Relaxed surfaces of ILiZn6O4F12 (Pmmm)

Miller indices refer to the conventional cell with roughly a = 6.5 Å, b = 13.3 Å, c = 3.1 Å. A slab's termination, or an adsorbate's site, needn't be the most stable one. Unless it was free, the lattice is the bulk crystal's, which may come from another functional.

A (010) slab (12 F, 1 I, 1 Li, 4 O and 6 Zn atoms), relaxed in r2SCAN+rVV10 with the first 10 atoms held:
24
Lattice="3.1146 0 0 0 6.5956 0 0 0 26.8226" pbc="T T F"
Zn 0 3.298 11.626
F 0 1.279 11.699
F 0 5.317 11.699
Zn 1.557 0 11.769
F 1.557 3.298 13
F 1.557 0 13.735
Zn 0 0 15.027
F 0 1.992 15.027
Zn 1.557 3.298 15.027
F 0 4.603 15.027
O 1.557 0 7.077
I 0 0 8.316
O 0 1.797 8.331
O 0 4.799 8.331
Li 1.557 3.298 8.575
O 1.557 0 9.632
F 1.557 3.298 10.395
F 1.557 0 16.33
F 1.557 3.298 17.04
Zn 1.557 0 18.287
F 0 1.225 18.484
Zn 0 3.298 18.476
F 0 5.37 18.484
F 1.557 3.298 19.618

A (361) slab (96 F, 8 I, 8 Li, 32 O and 48 Zn atoms), relaxed in r2SCAN+rVV10:
192
Lattice="11.4372 0 0 3.8302 17.0655 0 0 0 24.5648" pbc="T T F"
F 3.388 13.309 6.626
O 5.189 15.372 6.774
O 11.652 13.641 6.894
F 2.861 2.995 7.069
F 5.621 1.944 7.192
F 10.703 3.075 7.196
F 3.818 6.108 7.246
F 5.885 9.073 7.249
F 10.554 10.832 7.194
I 13.703 15.67 7.213
O 10.501 0.287 7.342
F 12.483 6.939 7.279
F 8.922 7.415 7.268
F 7.866 4.731 7.424
F 13.235 10.291 7.35
F 7.053 11.824 7.369
Zn 1.086 3.161 7.531
O 9.476 15.609 7.487
Zn 8.902 11.504 7.613
Zn 2.807 11.876 7.594
Zn 10.744 7.373 7.702
Zn 4.938 7.553 7.684
Zn 6.924 3.193 7.752
O 5.79 14.975 7.754
O 11.972 16.146 7.765
I 10.717 14.508 8.128
Zn 4.117 2.341 8.408
O 9.421 13.18 8.535
Zn 2.393 6.329 8.623
Zn 6.189 10.485 8.604
F 4.167 10.836 8.632
F 3.249 0.567 8.651
Zn 10.188 1.819 8.671
F 8.143 1.958 8.655
Zn 8.188 6.265 8.713
Zn 11.878 10.596 8.738
Li 8.589 16.668 8.708
F 1.282 4.636 8.776
F 6.177 6.496 8.761
F 3.414 8.067 8.842
O 14.198 14.943 8.759
F 0.762 1.808 8.949
F 10.174 5.899 8.947
F 10.811 8.837 8.944
F 8.199 10.187 8.924
F 5.453 3.716 8.983
F 12.96 12.302 9.016
Li 4.499 14.786 9.395
O 11.308 14.566 9.804
F 5.738 0.754 9.858
F 10.165 3.396 10.05
F 3.616 5.433 10.059
F 8.245 7.743 10.149
F 5.636 9.088 10.066
Zn 3.643 9.532 10.148
F 9.633 0.561 10.187
Zn 1.994 0.928 10.248
F 3.124 2.629 10.158
F 7.666 4.911 10.217
F 12.54 6.769 10.187
F 13.081 9.667 10.189
F 10.6 11.089 10.2
O 6.241 11.77 10.197
I 7.862 13.67 10.181
O 8.475 15.379 10.208
F 4.704 16.35 10.175
Zn 7.686 0.818 10.273
Zn 11.385 5.075 10.264
Zn 5.648 5.234 10.269
Zn 9.426 9.47 10.332
Li 13.4 13.653 10.323
O 4.054 13.304 10.4
O 8.837 12.873 11.422
F 7.596 2.393 11.484
Zn 8.871 3.95 11.512
Zn 3.143 4.099 11.522
Zn 12.627 8.262 11.54
Zn 6.871 8.385 11.547
I 5.149 12.415 11.513
O 6.343 14.087 11.463
Zn 14.693 16.69 11.541
F 3.112 0.051 11.63
F 1.106 4.15 11.557
F 5.715 6.69 11.573
F 10.635 8.466 11.574
O 3.878 10.932 11.588
Li 10.86 12.427 11.64
F 13.48 15.117 11.572
Zn 8.979 16.809 11.592
F 0.576 1.321 11.683
F 5.165 3.915 11.722
F 10.048 5.566 11.728
F 3.178 8.179 11.658
F 8.102 9.914 11.741
O 12.936 12.168 11.723
F 10.971 16.646 11.694
F 5.179 1.325 12.822
F 10.055 2.975 12.832
F 10.96 14.036 12.82
F 3.199 5.557 12.86
F 12.111 6.843 12.935
F 8.077 7.316 12.887
Li 8.209 11.505 12.937
O 6.134 11.782 12.86
F 4.436 15.781 12.906
F 9.511 0.198 12.972
F 2.674 2.728 12.989
Zn 0.638 2.778 13.021
Zn 6.351 2.948 13.046
Zn 10.07 7.146 12.959
Zn 4.361 7.244 12.994
F 5.576 8.821 13.01
O 3.756 13.026 13.007
F 8.421 15.491 12.987
Zn 12.18 15.573 13.017
Zn 6.426 15.674 12.999
F 7.628 4.504 13.081
O 12.725 9.852 13.108
O 10.243 11.092 13.14
I 13.94 11.55 13.061
Li 5.663 10.313 14.237
O 3.573 10.644 14.188
Zn 9.625 14.475 14.217
Zn 9.572 1.651 14.276
Zn 3.831 1.791 14.275
F 7.554 1.979 14.343
Zn 1.792 5.946 14.301
Zn 7.534 6.077 14.31
O 10.576 8.585 14.345
F 2.682 0.101 14.369
F 12.093 4.25 14.389
F 5.58 6.304 14.355
F 2.94 7.573 14.396
I 11.236 10.281 14.357
O 12.827 12.168 14.383
F 8.449 12.861 14.368
F 5.97 14.297 14.387
Zn 3.968 14.447 14.414
F 10.807 16.203 14.419
F 11.605 1.447 14.489
F 5.044 3.477 14.5
F 13.411 14.868 14.502
F 9.491 6.128 14.697
O 7.78 9.504 14.699
Li 3.155 9.123 15.159
F 5.047 0.986 15.604
F 9.773 3.161 15.572
F 3.013 5.056 15.601
F 6.076 11.671 15.572
F 10.845 13.76 15.631
F 8.257 15.111 15.628
F 4.194 15.888 15.737
F 9.045 0.393 15.79
Zn 7.033 0.62 15.844
F 2.504 2.243 15.77
Li 10.474 7.276 15.825
Zn 7.176 13.373 15.828
Zn 1.389 0.558 15.926
F 7.068 4.898 15.899
Zn 5.023 5.039 15.864
F 11.978 6.314 15.902
O 4.866 9.114 15.884
F 3.437 13.129 15.943
Zn 12.851 13.49 15.96
Zn 11.103 4.542 16.14
O 9.645 10.801 16.088
I 8.373 9.461 16.375
O 7.119 7.745 16.579
Zn 8.3 3.678 16.798
O 13.52 9.496 16.908
Zn 14.11 16.425 16.891
Zn 8.305 16.589 16.854
Zn 2.69 3.709 17.023
O 9.583 8.34 17.039
Zn 4.794 12.116 16.96
Zn 10.156 12.485 16.987
F 7.359 2.143 17.142
O 4.729 6.606 17.159
F 12.004 12.2 17.248
F 5.824 13.684 17.23
F 11.407 0.801 17.311
I 5.47 8.237 17.312
F 13.161 14.905 17.317
F 10.126 16.543 17.296
F 6.565 17.017 17.278
F 4.508 3.81 17.365
F 9.596 4.938 17.356
F 8.478 13.102 17.389
F 0.916 3.882 17.484
O 7.343 10.185 17.634
O 2.758 9.323 17.9
F 4.227 10.808 18.127

A (361) slab (96 F, 8 I, 8 Li, 32 O and 48 Zn atoms), relaxed in r2SCAN+rVV10:
192
Lattice="11.4372 0 0 3.8302 17.0655 0 0 0 24.5648" pbc="T T F"
F 3.425 13.368 6.665
O 5.428 15.344 6.761
O 11.693 13.733 6.925
F 2.869 3.002 7.072
F 5.628 1.948 7.205
F 10.713 3.079 7.196
F 3.828 6.108 7.248
F 5.891 9.078 7.241
F 10.569 10.865 7.175
I 13.618 15.695 7.249
O 10.483 0.288 7.348
F 12.491 6.942 7.278
F 8.932 7.415 7.262
F 13.247 10.338 7.333
F 7.868 4.739 7.419
F 7.054 11.823 7.35
Zn 1.095 3.169 7.536
O 9.449 15.612 7.505
Zn 8.902 11.496 7.594
Zn 2.822 11.918 7.599
Zn 10.753 7.375 7.705
Zn 4.947 7.556 7.68
Zn 6.928 3.203 7.762
O 5.898 14.924 7.791
O 11.927 16.205 7.875
I 10.688 14.519 8.165
Zn 4.121 2.351 8.416
O 9.423 13.171 8.511
Zn 2.402 6.333 8.624
Zn 6.19 10.494 8.595
F 4.173 10.849 8.623
F 3.25 0.576 8.656
Zn 10.197 1.831 8.678
F 8.154 1.979 8.666
Zn 8.195 6.27 8.709
Zn 11.887 10.614 8.727
Li 8.586 16.681 8.735
F 1.289 4.642 8.781
F 6.183 6.503 8.764
F 3.416 8.077 8.826
O 14.17 14.966 8.775
F 0.771 1.809 8.949
F 10.181 5.906 8.949
F 10.81 8.86 8.923
F 8.2 10.196 8.916
F 5.455 3.727 8.987
F 12.962 12.323 9.015
Li 4.471 14.803 9.396
O 11.276 14.54 9.843
F 5.743 0.758 9.869
F 10.18 3.405 10.052
F 3.62 5.443 10.064
F 8.252 7.755 10.134
F 5.638 9.095 10.05
Zn 3.644 9.535 10.135
F 9.646 0.576 10.199
F 3.128 2.638 10.166
F 7.672 4.915 10.214
F 12.544 6.783 10.182
F 13.082 9.674 10.175
F 10.603 11.103 10.19
O 6.238 11.786 10.19
I 7.842 13.678 10.206
O 8.475 15.382 10.224
F 4.708 16.356 10.177
Zn 7.695 0.815 10.27
Zn 2 0.937 10.258
Zn 11.394 5.088 10.271
Zn 5.654 5.243 10.276
Zn 9.432 9.484 10.326
Li 13.398 13.658 10.337
O 4.051 13.312 10.389
O 8.83 12.876 11.435
F 7.599 2.393 11.484
Zn 8.877 3.947 11.509
Zn 3.15 4.113 11.532
Zn 12.632 8.277 11.542
Zn 6.875 8.39 11.529
I 5.134 12.414 11.51
O 6.339 14.1 11.464
F 3.119 0.056 11.637
F 1.114 4.161 11.564
F 5.713 6.699 11.577
F 3.183 8.187 11.649
F 10.639 8.47 11.562
O 3.872 10.936 11.571
Li 10.856 12.447 11.633
F 13.482 15.127 11.577
Zn 14.699 16.696 11.554
Zn 8.988 16.813 11.609
F 0.586 1.327 11.691
F 5.17 3.922 11.726
F 10.051 5.567 11.727
F 8.101 9.922 11.731
O 12.932 12.178 11.713
F 10.98 16.653 11.701
F 5.181 1.334 12.832
F 10.062 2.979 12.834
F 10.96 14.045 12.831
F 3.209 5.574 12.869
F 12.113 6.844 12.924
F 8.082 7.314 12.859
Li 8.204 11.523 12.926
O 6.13 11.788 12.85
F 4.442 15.779 12.911
F 9.519 0.202 12.984
F 2.681 2.74 12.996
Zn 0.645 2.788 13.028
Zn 10.074 7.152 12.952
Zn 4.362 7.271 13.007
F 5.58 8.84 12.984
O 3.753 13.029 12.991
F 8.423 15.496 13
Zn 12.187 15.577 13.032
Zn 6.43 15.69 13.02
Zn 6.356 2.953 13.051
F 7.632 4.507 13.074
O 12.722 9.867 13.098
O 10.231 11.09 13.125
I 13.927 11.551 13.054
Li 5.665 10.306 14.229
O 3.574 10.653 14.173
Zn 9.63 14.484 14.236
Zn 9.578 1.658 14.285
Zn 3.838 1.814 14.29
F 7.56 1.986 14.346
Zn 1.795 5.964 14.302
Zn 7.536 6.084 14.287
O 10.585 8.585 14.338
F 2.688 0.119 14.379
F 12.105 4.262 14.395
F 5.586 6.327 14.362
F 2.916 7.61 14.383
I 11.215 10.289 14.356
O 12.824 12.181 14.373
F 8.459 12.865 14.371
F 5.98 14.293 14.387
Zn 3.98 14.432 14.426
F 10.81 16.212 14.427
F 11.612 1.459 14.496
F 5.053 3.497 14.508
F 13.423 14.871 14.51
F 9.488 6.142 14.69
O 7.781 9.423 14.723
Li 3.152 9.162 15.166
F 6.101 11.645 15.549
F 5.051 0.995 15.61
F 9.778 3.174 15.574
F 3.024 5.092 15.612
F 10.862 13.77 15.646
F 8.252 15.108 15.638
F 4.209 15.891 15.734
F 9.049 0.398 15.797
F 2.506 2.26 15.778
Li 10.473 7.283 15.827
O 4.889 9 15.79
Zn 7.176 13.354 15.834
Zn 1.393 0.569 15.937
Zn 7.038 0.632 15.852
F 7.079 4.924 15.894
Zn 5.035 5.071 15.883
F 11.981 6.325 15.904
F 3.452 13.12 15.939
O 9.637 10.795 16.047
Zn 12.872 13.473 15.967
Zn 11.113 4.549 16.145
I 8.371 9.448 16.4
O 7.132 7.764 16.697
Zn 8.304 3.699 16.798
O 13.161 9.05 16.768
Zn 14.115 16.411 16.881
Zn 8.309 16.592 16.856
Zn 2.701 3.732 17.025
Zn 4.804 12.054 16.964
Zn 10.16 12.468 16.966
F 7.364 2.164 17.14
O 9.612 8.355 17.057
O 4.746 6.613 17.215
F 12.008 12.141 17.21
F 5.816 13.634 17.227
F 11.403 0.795 17.312
I 5.438 8.272 17.317
F 13.171 14.89 17.32
F 10.13 16.554 17.299
F 6.571 17.028 17.283
F 4.52 3.821 17.363
F 9.605 4.955 17.354
F 8.494 13.102 17.385
F 0.927 3.899 17.49
O 7.372 10.239 17.64
O 2.196 8.651 17.805
F 4.204 10.604 17.899

A (010) slab (24 F, 2 I, 2 Li, 8 O and 12 Zn atoms), relaxed in r2SCAN+rVV10 with the first 26 atoms held:
48
Lattice="3.1146 0 0 0 6.5956 0 0 0 40.0548" pbc="T T F"
F 1.557 3.298 13
F 1.557 0 13.735
Zn 0 0 15.027
F 0 1.992 15.027
Zn 1.557 3.298 15.027
F 0 4.603 15.027
F 1.557 0 16.318
F 1.557 3.298 17.054
Zn 1.557 0 18.284
F 0 1.279 18.354
Zn 0 3.298 18.427
F 0 5.317 18.354
F 1.557 3.298 19.683
O 1.557 0 20.372
I 0 0 21.643
O 0 1.775 21.643
Li 1.557 3.298 21.643
O 0 4.82 21.643
O 1.557 0 22.913
F 1.557 3.298 23.603
F 0 1.279 24.931
Zn 0 3.298 24.858
F 0 5.317 24.931
Zn 1.557 0 25.002
F 1.557 3.298 26.232
F 1.557 0 26.968
O 1.557 0 7.062
I 0 0 8.299
O 0 1.796 8.321
O 0 4.8 8.321
Li 1.557 3.298 8.599
O 1.557 0 9.616
F 1.557 3.298 10.419
Zn 1.557 0 11.728
F 0 1.278 11.694
Zn 0 3.298 11.672
F 0 5.317 11.694
Zn 0 0 28.249
F 0 1.986 28.252
Zn 1.557 3.298 28.266
F 0 4.609 28.252
F 1.557 0 29.559
F 1.557 3.298 30.273
Zn 1.557 0 31.515
F 0 1.226 31.716
Zn 0 3.298 31.712
F 0 5.37 31.716
F 1.557 3.298 32.853
